Relaxed structures from a DFT study of Rh(cod)Cp adsorbed on Rh(111) precovered with 5.1 H per nm²

They can include metastable forms and reference structures, such as a clean host or a free molecule. Learned potentials proposed many of the starting structures, and made any amorphous part.

A slab (C13H25Rh101), relaxed in rev-vdW-DF2 with the first 50 atoms held:
139
Lattice="13.4753 0 0 -6.7377 11.67 0 0 0 27.5" pbc="T T F"
Rh 0 1.556 6
Rh 2.695 1.556 6
Rh 5.39 1.556 6
Rh 8.085 1.556 6
Rh 10.78 1.556 6
Rh -1.347 3.89 6
Rh 1.348 3.89 6
Rh 4.043 3.89 6
Rh 6.738 3.89 6
Rh 9.433 3.89 6
Rh -2.695 6.224 6
Rh 0 6.224 6
Rh 2.695 6.224 6
Rh 5.39 6.224 6
Rh 8.085 6.224 6
Rh -4.043 8.558 6
Rh -1.347 8.558 6
Rh 1.348 8.558 6
Rh 4.043 8.558 6
Rh 6.738 8.558 6
Rh -5.39 10.892 6
Rh -2.695 10.892 6
Rh 0 10.892 6
Rh 2.695 10.892 6
Rh 5.39 10.892 6
Rh 1.348 0.778 8.2
Rh 4.043 0.778 8.2
Rh 6.738 0.778 8.2
Rh 9.433 0.778 8.2
Rh 12.128 0.778 8.2
Rh 0 3.112 8.2
Rh 2.695 3.112 8.2
Rh 5.39 3.112 8.2
Rh 8.085 3.112 8.2
Rh 10.78 3.112 8.2
Rh -1.347 5.446 8.2
Rh 1.348 5.446 8.2
Rh 4.043 5.446 8.2
Rh 6.738 5.446 8.2
Rh 9.433 5.446 8.2
Rh -2.695 7.78 8.2
Rh 0 7.78 8.2
Rh 2.695 7.78 8.2
Rh 5.39 7.78 8.2
Rh 8.085 7.78 8.2
Rh -4.043 10.114 8.2
Rh -1.347 10.114 8.2
Rh 1.348 10.114 8.2
Rh 4.043 10.114 8.2
Rh 6.738 10.114 8.2
Rh 2.693 0 10.352
Rh 5.389 0 10.36
Rh 1.345 2.34 10.359
Rh 4.041 2.336 10.365
Rh 6.737 2.335 10.363
Rh 9.434 2.333 10.364
Rh 12.126 2.334 10.362
Rh -2.693 4.67 10.359
Rh 0.002 4.687 10.379
Rh 2.698 4.676 10.371
Rh 5.386 4.67 10.361
Rh 8.085 4.67 10.364
Rh -4.041 7.002 10.367
Rh -1.333 6.995 10.378
Rh 1.353 7.005 10.373
Rh 4.037 6.997 10.375
Rh 6.739 6.999 10.369
Rh -2.693 9.332 10.358
Rh 0.011 9.33 10.372
Rh 2.689 9.332 10.369
Rh 5.382 9.331 10.365
Rh 8.08 9.333 10.361
Rh 1.346 11.667 10.36
Rh 4.04 11.667 10.365
Rh 6.733 11.669 10.359
Rh 2.679 1.519 12.546
Rh 8.061 1.567 12.548
Rh -1.361 3.884 12.523
Rh 1.313 3.861 12.524
Rh 6.754 3.899 12.546
Rh 9.433 3.87 12.549
Rh -2.686 6.221 12.545
Rh 5.383 6.197 12.55
Rh -4.038 8.584 12.549
Rh -1.395 8.552 12.523
Rh 4.035 8.589 12.537
Rh -5.389 10.899 12.524
Rh -2.729 10.914 12.546
Rh 0.003 10.919 12.546
Rh 2.679 10.876 12.547
Rh 5.394 1.533 12.551
Rh 0.009 1.557 12.55
Rh 10.777 1.585 12.585
Rh 4.045 3.906 12.582
Rh 2.695 6.214 12.586
Rh 8.066 6.208 12.587
Rh 1.332 8.579 12.6
Rh 6.738 8.59 12.579
Rh 5.398 10.879 12.553
Rh -0.013 6.217 12.688
H 9.411 0.783 13.538
H 12.15 0.781 13.546
H 2.68 3.094 13.528
H 5.406 3.111 13.542
H 9.433 5.421 13.548
H 5.385 7.784 13.529
H 8.093 7.807 13.546
H -1.366 10.139 13.521
C 0.808 5.849 14.749
C 2.239 6.218 14.749
C 0.019 7.086 14.767
C 0.955 8.227 14.767
H 0.439 4.86 15.024
H -1.035 7.164 15.034
C 2.288 7.666 14.954
H 3.022 5.536 15.09
H 3.201 8.25 15.077
H 0.666 9.23 15.082
Rh 1.235 6.996 16.78
H -1.301 6.746 17.592
H 3.768 7.246 17.569
H 0.096 4.799 17.794
H 2.368 9.192 17.753
C -0.372 6.86 18.165
C 2.845 7.139 18.152
C 0.445 5.709 18.296
C 2.026 8.29 18.274
H 3.377 5.137 18.612
H -0.911 8.862 18.615
C 2.835 5.961 19.101
C -0.359 8.046 19.105
C 1.068 8.529 19.432
C 1.41 5.488 19.45
H 1.436 4.417 19.7
H 1.043 9.604 19.662
H 3.407 6.201 20.019
H -0.915 7.814 20.034
H 1.037 6.001 20.349
H 1.452 8.033 20.335

A slab (C13H25Rh101), relaxed in rev-vdW-DF2 with the first 50 atoms held:
139
Lattice="13.4753 0 0 -6.7377 11.67 0 0 0 27.5" pbc="T T F"
Rh 0 1.556 6
Rh 2.695 1.556 6
Rh 5.39 1.556 6
Rh 8.085 1.556 6
Rh 10.78 1.556 6
Rh -1.347 3.89 6
Rh 1.348 3.89 6
Rh 4.043 3.89 6
Rh 6.738 3.89 6
Rh 9.433 3.89 6
Rh -2.695 6.224 6
Rh 0 6.224 6
Rh 2.695 6.224 6
Rh 5.39 6.224 6
Rh 8.085 6.224 6
Rh -4.043 8.558 6
Rh -1.347 8.558 6
Rh 1.348 8.558 6
Rh 4.043 8.558 6
Rh 6.738 8.558 6
Rh -5.39 10.892 6
Rh -2.695 10.892 6
Rh 0 10.892 6
Rh 2.695 10.892 6
Rh 5.39 10.892 6
Rh 1.348 0.778 8.2
Rh 4.043 0.778 8.2
Rh 6.738 0.778 8.2
Rh 9.433 0.778 8.2
Rh 12.128 0.778 8.2
Rh 0 3.112 8.2
Rh 2.695 3.112 8.2
Rh 5.39 3.112 8.2
Rh 8.085 3.112 8.2
Rh 10.78 3.112 8.2
Rh -1.347 5.446 8.2
Rh 1.348 5.446 8.2
Rh 4.043 5.446 8.2
Rh 6.738 5.446 8.2
Rh 9.433 5.446 8.2
Rh -2.695 7.78 8.2
Rh 0 7.78 8.2
Rh 2.695 7.78 8.2
Rh 5.39 7.78 8.2
Rh 8.085 7.78 8.2
Rh -4.043 10.114 8.2
Rh -1.347 10.114 8.2
Rh 1.348 10.114 8.2
Rh 4.043 10.114 8.2
Rh 6.738 10.114 8.2
Rh -5.391 9.34 10.349
Rh 5.39 0.003 10.371
Rh 10.778 0 10.364
Rh 13.471 0.005 10.363
Rh -1.347 2.333 10.366
Rh 1.349 2.334 10.371
Rh 4.046 2.333 10.37
Rh 6.73 2.33 10.37
Rh 9.428 2.328 10.359
Rh 0.005 4.664 10.369
Rh 2.693 4.668 10.379
Rh 5.385 4.664 10.362
Rh 8.082 4.662 10.36
Rh 10.781 4.663 10.351
Rh -4.042 7.004 10.352
Rh -1.344 7.009 10.354
Rh 1.351 7.001 10.369
Rh 4.037 7.003 10.373
Rh 6.733 7.001 10.352
Rh 2.692 9.337 10.364
Rh 5.382 9.338 10.363
Rh -2.695 9.357 10.373
Rh 0.003 9.353 10.374
Rh -4.033 11.668 10.371
Rh 1.336 11.664 10.38
Rh 2.676 1.53 12.524
Rh 8.118 1.552 12.526
Rh 9.456 3.912 12.545
Rh -2.705 6.224 12.515
Rh 5.438 6.237 12.546
Rh 8.089 6.236 12.525
Rh -4.068 8.54 12.517
Rh -1.358 8.515 12.497
Rh 6.749 8.547 12.522
Rh 1.328 8.566 12.543
Rh -5.398 10.868 12.516
Rh 0.004 1.532 12.579
Rh 5.39 1.55 12.581
Rh 10.758 1.572 12.558
Rh -1.392 3.91 12.555
Rh 1.328 3.884 12.613
Rh 4.085 3.874 12.575
Rh 6.73 3.907 12.552
Rh -0.044 6.242 12.553
Rh 2.694 6.237 12.615
Rh 4.069 8.558 12.58
Rh 2.681 10.906 12.551
Rh 5.415 10.877 12.578
Rh -2.722 10.864 12.677
Rh 0.013 10.878 12.677
H 2.715 3.089 13.538
H 8.095 3.132 13.528
H 4.088 5.441 13.541
H 12.136 0.77 13.554
H -0.023 3.104 13.553
H 1.308 5.46 13.557
H 2.696 7.793 13.562
H 4.066 10.107 13.555
C 5.386 0.996 14.662
C -2.091 10.372 14.737
C -0.617 10.372 14.739
C 4.208 0.103 14.789
C 6.565 0.101 14.762
H 3.197 0.445 15.018
H 7.57 0.44 15.016
H 5.392 2.002 15.1
H -2.685 9.517 15.061
H -0.02 9.518 15.06
Rh -1.37 11.446 16.722
H -3.764 10.516 17.421
H 7.723 0.649 17.61
H 3.347 1.205 17.688
H 0.588 9.948 17.732
C -2.906 10.814 18.037
C 6.825 0.324 18.151
C 4.046 0.537 18.203
C -0.136 10.595 18.24
H -2.511 8.771 18.454
H 6.412 2.343 18.656
C -2.403 9.737 18.972
C 6.268 1.352 19.113
C 4.768 1.143 19.398
C -0.925 9.936 19.361
H 4.307 2.111 19.643
H -0.476 8.959 19.594
H -3.044 9.675 19.872
H 6.85 1.36 20.054
H 4.622 0.503 20.282
H -0.839 10.538 20.278

A slab (C13H25Rh101), relaxed in rev-vdW-DF2 with the first 50 atoms held:
139
Lattice="13.4753 0 0 -6.7377 11.67 0 0 0 27.5" pbc="T T F"
Rh 0 1.556 6
Rh 2.695 1.556 6
Rh 5.39 1.556 6
Rh 8.085 1.556 6
Rh 10.78 1.556 6
Rh -1.347 3.89 6
Rh 1.348 3.89 6
Rh 4.043 3.89 6
Rh 6.738 3.89 6
Rh 9.433 3.89 6
Rh -2.695 6.224 6
Rh 0 6.224 6
Rh 2.695 6.224 6
Rh 5.39 6.224 6
Rh 8.085 6.224 6
Rh -4.043 8.558 6
Rh -1.347 8.558 6
Rh 1.348 8.558 6
Rh 4.043 8.558 6
Rh 6.738 8.558 6
Rh -5.39 10.892 6
Rh -2.695 10.892 6
Rh 0 10.892 6
Rh 2.695 10.892 6
Rh 5.39 10.892 6
Rh 1.348 0.778 8.2
Rh 4.043 0.778 8.2
Rh 6.738 0.778 8.2
Rh 9.433 0.778 8.2
Rh 12.128 0.778 8.2
Rh 0 3.112 8.2
Rh 2.695 3.112 8.2
Rh 5.39 3.112 8.2
Rh 8.085 3.112 8.2
Rh 10.78 3.112 8.2
Rh -1.347 5.446 8.2
Rh 1.348 5.446 8.2
Rh 4.043 5.446 8.2
Rh 6.738 5.446 8.2
Rh 9.433 5.446 8.2
Rh -2.695 7.78 8.2
Rh 0 7.78 8.2
Rh 2.695 7.78 8.2
Rh 5.39 7.78 8.2
Rh 8.085 7.78 8.2
Rh -4.043 10.114 8.2
Rh -1.347 10.114 8.2
Rh 1.348 10.114 8.2
Rh 4.043 10.114 8.2
Rh 6.738 10.114 8.2
Rh -0.002 0.004 10.36
Rh 2.696 -0.001 10.352
Rh 5.391 0.003 10.361
Rh -1.349 2.334 10.367
Rh 1.345 2.342 10.36
Rh 4.043 2.338 10.359
Rh 6.739 2.336 10.362
Rh 9.435 2.332 10.364
Rh -2.692 4.668 10.36
Rh -0.001 4.675 10.368
Rh 2.694 4.682 10.377
Rh 5.389 4.672 10.358
Rh 8.086 4.67 10.366
Rh -4.04 7.001 10.367
Rh -1.343 6.999 10.366
Rh 1.343 7.002 10.373
Rh 4.026 6.992 10.384
Rh 6.739 7 10.367
Rh -2.69 9.332 10.36
Rh 0.008 9.331 10.374
Rh 2.679 9.327 10.379
Rh 5.386 9.331 10.361
Rh 8.084 9.334 10.359
Rh 1.348 11.667 10.358
Rh 4.042 11.666 10.366
Rh 2.702 1.539 12.523
Rh 8.062 1.569 12.549
Rh 1.375 3.864 12.525
Rh 4.037 3.89 12.544
Rh 9.439 3.868 12.545
Rh -2.672 6.23 12.548
Rh 5.399 6.192 12.546
Rh -1.379 8.55 12.531
Rh 4.055 8.597 12.522
Rh -5.375 10.902 12.524
Rh -2.723 10.916 12.548
Rh 0.011 10.92 12.543
Rh 2.686 10.882 12.548
Rh 5.406 10.877 12.548
Rh 0.029 1.54 12.58
Rh 5.388 1.539 12.553
Rh 10.773 1.577 12.585
Rh -1.369 3.904 12.551
Rh 6.755 3.902 12.55
Rh -0.011 6.225 12.571
Rh 8.072 6.208 12.585
Rh -4.024 8.583 12.551
Rh 1.364 8.579 12.644
Rh 6.752 8.594 12.578
Rh 2.703 6.213 12.688
H 9.408 0.783 13.546
H 12.155 0.76 13.545
H 0.009 3.114 13.536
H 5.399 3.106 13.538
H 9.443 5.426 13.54
H 5.412 7.793 13.515
H 8.102 7.806 13.544
H -1.356 10.143 13.516
C 0.416 6.35 14.697
C 1.804 5.844 14.763
C 2.725 6.982 14.771
C 1.916 8.215 14.78
C 0.518 7.805 14.886
H 2.07 4.814 15.001
H -0.33 8.473 15.037
H -0.436 5.767 15.063
H 3.767 6.944 15.085
H 2.307 9.179 15.107
Rh 1.42 6.987 16.759
H 0.662 9.428 17.506
H 2.177 4.571 17.605
H -0.968 7.67 17.702
H 3.797 6.34 17.8
C 0.945 8.554 18.106
C 1.871 5.464 18.164
C -0.02 7.522 18.231
C 2.831 6.499 18.294
H 0.018 4.531 18.618
H 2.792 9.489 18.572
C 0.701 5.248 19.099
C 2.09 8.797 19.064
C -0.068 6.551 19.401
C 2.84 7.503 19.436
H -1.117 6.309 19.625
H 3.881 7.748 19.693
H 1.038 4.768 20.038
H 1.731 9.319 19.971
H 0.331 7.04 20.302
H 2.405 7.045 20.337

A slab (C13H25Rh101), relaxed in rev-vdW-DF2 with the first 50 atoms held:
139
Lattice="13.4753 0 0 -6.7377 11.67 0 0 0 27.5" pbc="T T F"
Rh 0 1.556 6
Rh 2.695 1.556 6
Rh 5.39 1.556 6
Rh 8.085 1.556 6
Rh 10.78 1.556 6
Rh -1.347 3.89 6
Rh 1.348 3.89 6
Rh 4.043 3.89 6
Rh 6.738 3.89 6
Rh 9.433 3.89 6
Rh -2.695 6.224 6
Rh 0 6.224 6
Rh 2.695 6.224 6
Rh 5.39 6.224 6
Rh 8.085 6.224 6
Rh -4.043 8.558 6
Rh -1.347 8.558 6
Rh 1.348 8.558 6
Rh 4.043 8.558 6
Rh 6.738 8.558 6
Rh -5.39 10.892 6
Rh -2.695 10.892 6
Rh 0 10.892 6
Rh 2.695 10.892 6
Rh 5.39 10.892 6
Rh 1.348 0.778 8.2
Rh 4.043 0.778 8.2
Rh 6.738 0.778 8.2
Rh 9.433 0.778 8.2
Rh 12.128 0.778 8.2
Rh 0 3.112 8.2
Rh 2.695 3.112 8.2
Rh 5.39 3.112 8.2
Rh 8.085 3.112 8.2
Rh 10.78 3.112 8.2
Rh -1.347 5.446 8.2
Rh 1.348 5.446 8.2
Rh 4.043 5.446 8.2
Rh 6.738 5.446 8.2
Rh 9.433 5.446 8.2
Rh -2.695 7.78 8.2
Rh 0 7.78 8.2
Rh 2.695 7.78 8.2
Rh 5.39 7.78 8.2
Rh 8.085 7.78 8.2
Rh -4.043 10.114 8.2
Rh -1.347 10.114 8.2
Rh 1.348 10.114 8.2
Rh 4.043 10.114 8.2
Rh 6.738 10.114 8.2
Rh 0.003 0.001 10.366
Rh 10.781 -0.001 10.358
Rh -1.348 2.333 10.356
Rh 1.348 2.331 10.361
Rh 4.044 2.328 10.36
Rh 6.739 2.331 10.36
Rh 9.434 2.334 10.36
Rh -2.694 4.668 10.358
Rh -0.001 4.669 10.359
Rh 2.694 4.669 10.354
Rh 5.392 4.668 10.364
Rh 8.085 4.668 10.361
Rh -4.04 7.002 10.358
Rh -1.351 7.021 10.389
Rh 1.346 7.004 10.356
Rh 4.043 7.001 10.363
Rh 6.739 7 10.369
Rh -5.389 9.339 10.362
Rh -2.689 9.337 10.37
Rh -0.007 9.339 10.378
Rh 2.694 9.337 10.358
Rh 5.39 9.335 10.361
Rh -4.04 11.665 10.377
Rh -1.347 11.662 10.374
Rh 1.332 11.662 10.391
Rh -0.022 1.571 12.548
Rh 2.703 1.577 12.544
Rh 5.386 1.566 12.533
Rh 10.814 1.571 12.546
Rh 4.015 3.907 12.549
Rh 6.755 3.891 12.548
Rh -2.693 6.221 12.544
Rh -0.003 6.216 12.545
Rh 2.706 6.198 12.544
Rh -4.06 8.553 12.505
Rh 1.354 8.55 12.522
Rh 4.05 8.572 12.546
Rh 2.716 10.883 12.54
Rh 8.082 1.582 12.552
Rh -1.363 3.868 12.558
Rh 1.367 3.887 12.556
Rh 9.431 3.871 12.55
Rh 5.376 6.216 12.561
Rh 8.081 6.221 12.584
Rh 6.733 8.553 12.577
Rh -5.376 10.878 12.582
Rh -2.701 10.899 12.567
Rh 5.363 10.893 12.552
Rh -1.355 8.519 12.671
Rh 0.019 10.909 12.665
H 1.365 0.793 13.539
H 9.436 0.78 13.531
H 5.388 3.122 13.536
H -0.006 4.662 13.537
H 2.712 7.767 13.535
H 9.454 5.427 13.56
H 6.721 6.986 13.572
H 6.73 10.118 13.559
C -0.616 8.837 14.736
C -2.056 9.127 14.75
C 0.102 10.125 14.74
C -2.257 10.592 14.666
C -0.907 11.181 14.81
H 6.028 0.562 15.026
H -2.843 8.411 14.993
H -0.161 7.898 15.052
H 1.136 10.227 15.068
H -3.147 11.077 15.082
Rh -1.216 9.975 16.721
H -1.019 7.422 17.467
H 5.358 0.824 17.568
H -3.174 8.458 17.697
H 0.774 11.431 17.725
C -1.063 8.341 18.065
C -1.331 11.552 18.128
C -2.337 8.948 18.208
C -0.059 10.936 18.238
H 1.003 8.14 18.504
H 3.347 0.072 18.604
C 0.105 8.529 19.008
C -2.488 11.326 19.078
C -2.722 9.834 19.385
C 0.334 10.007 19.377
H -3.784 9.675 19.622
H 1.396 10.161 19.619
H -0.027 7.911 19.918
H 4.398 0.232 20.012
H -2.161 9.525 20.28
H -0.227 10.276 20.284

A slab (C13H25Rh101), relaxed in rev-vdW-DF2 with the first 50 atoms held:
139
Lattice="13.4753 0 0 -6.7377 11.67 0 0 0 27.5" pbc="T T F"
Rh 0 1.556 6
Rh 2.695 1.556 6
Rh 5.39 1.556 6
Rh 8.085 1.556 6
Rh 10.78 1.556 6
Rh -1.347 3.89 6
Rh 1.348 3.89 6
Rh 4.043 3.89 6
Rh 6.738 3.89 6
Rh 9.433 3.89 6
Rh -2.695 6.224 6
Rh 0 6.224 6
Rh 2.695 6.224 6
Rh 5.39 6.224 6
Rh 8.085 6.224 6
Rh -4.043 8.558 6
Rh -1.347 8.558 6
Rh 1.348 8.558 6
Rh 4.043 8.558 6
Rh 6.738 8.558 6
Rh -5.39 10.892 6
Rh -2.695 10.892 6
Rh 0 10.892 6
Rh 2.695 10.892 6
Rh 5.39 10.892 6
Rh 1.348 0.778 8.2
Rh 4.043 0.778 8.2
Rh 6.738 0.778 8.2
Rh 9.433 0.778 8.2
Rh 12.128 0.778 8.2
Rh 0 3.112 8.2
Rh 2.695 3.112 8.2
Rh 5.39 3.112 8.2
Rh 8.085 3.112 8.2
Rh 10.78 3.112 8.2
Rh -1.347 5.446 8.2
Rh 1.348 5.446 8.2
Rh 4.043 5.446 8.2
Rh 6.738 5.446 8.2
Rh 9.433 5.446 8.2
Rh -2.695 7.78 8.2
Rh 0 7.78 8.2
Rh 2.695 7.78 8.2
Rh 5.39 7.78 8.2
Rh 8.085 7.78 8.2
Rh -4.043 10.114 8.2
Rh -1.347 10.114 8.2
Rh 1.348 10.114 8.2
Rh 4.043 10.114 8.2
Rh 6.738 10.114 8.2
Rh 2.698 -0.001 10.366
Rh 5.39 -0.001 10.371
Rh 8.083 -0.001 10.36
Rh 10.78 0.004 10.37
Rh 13.473 0 10.354
Rh -1.349 2.336 10.364
Rh 1.348 2.334 10.36
Rh 4.043 2.332 10.361
Rh 6.735 2.334 10.361
Rh 9.431 2.337 10.36
Rh -0.001 4.669 10.364
Rh 2.695 4.668 10.354
Rh 5.392 4.668 10.362
Rh 8.089 4.668 10.38
Rh 10.776 4.666 10.374
Rh -1.35 7.002 10.36
Rh 1.347 7.003 10.354
Rh 4.045 7.003 10.355
Rh 6.738 7.001 10.366
Rh 9.429 7.001 10.364
Rh -5.39 9.335 10.363
Rh -2.696 9.338 10.366
Rh -0.003 9.337 10.359
Rh 2.695 9.336 10.363
Rh 5.392 9.335 10.362
Rh 0.002 1.524 12.541
Rh 2.676 1.567 12.549
Rh 8.103 1.563 12.526
Rh 1.386 3.904 12.546
Rh 4.031 3.899 12.53
Rh -2.709 6.239 12.543
Rh 2.691 6.224 12.52
Rh -1.347 8.538 12.549
Rh 1.351 8.546 12.529
Rh 4.044 8.529 12.546
Rh -5.405 10.896 12.53
Rh 5.38 1.601 12.576
Rh 10.769 1.559 12.55
Rh -1.355 3.879 12.566
Rh 6.721 3.876 12.553
Rh 9.434 3.872 12.587
Rh 5.353 6.232 12.555
Rh 8.101 6.215 12.58
Rh 0.031 6.256 12.551
Rh -4.034 8.569 12.551
Rh 6.72 8.581 12.556
Rh -2.737 10.871 12.584
Rh 0.034 10.862 12.575
Rh 2.684 10.892 12.554
Rh 5.411 10.908 12.551
H 4.015 0.795 13.545
H 6.757 0.784 13.496
H 0.037 3.093 13.509
H 6.733 5.428 13.544
H -1.319 5.463 13.51
H 8.097 7.787 13.545
H -1.348 10.078 13.543
H 4.05 10.109 13.531
H 8.879 3.68 14.6
H 10.221 1.615 14.79
H 9.921 5.798 15.065
C 9.744 3.666 15.322
H 7.952 0.053 15.421
H 6.263 2.164 15.409
C 10.462 2.445 15.493
H -0.856 2.699 15.474
H -2.119 5.038 15.733
C 10.257 5.024 15.779
C 11.822 2.338 16.151
C 7.698 0.664 16.286
H 12.023 1.266 16.311
C 6.791 1.78 16.282
Rh 8.89 2.488 16.919
H 8.767 5.873 17.091
C 9.745 5.375 17.184
H -1.252 4.108 17.367
C -1.612 3.076 17.499
C 8.172 0.472 17.614
C 6.722 2.301 17.595
H -3.056 6.106 17.672
H 6.126 3.15 17.92
H 2.105 11.357 17.953
C 9.56 4.152 18.056
H -0.883 2.585 18.161
C 10.5 3.091 18.181
C 7.613 1.524 18.416
H 8.874 4.302 18.898
H 10.439 2.498 19.1
H 7.779 1.666 19.482
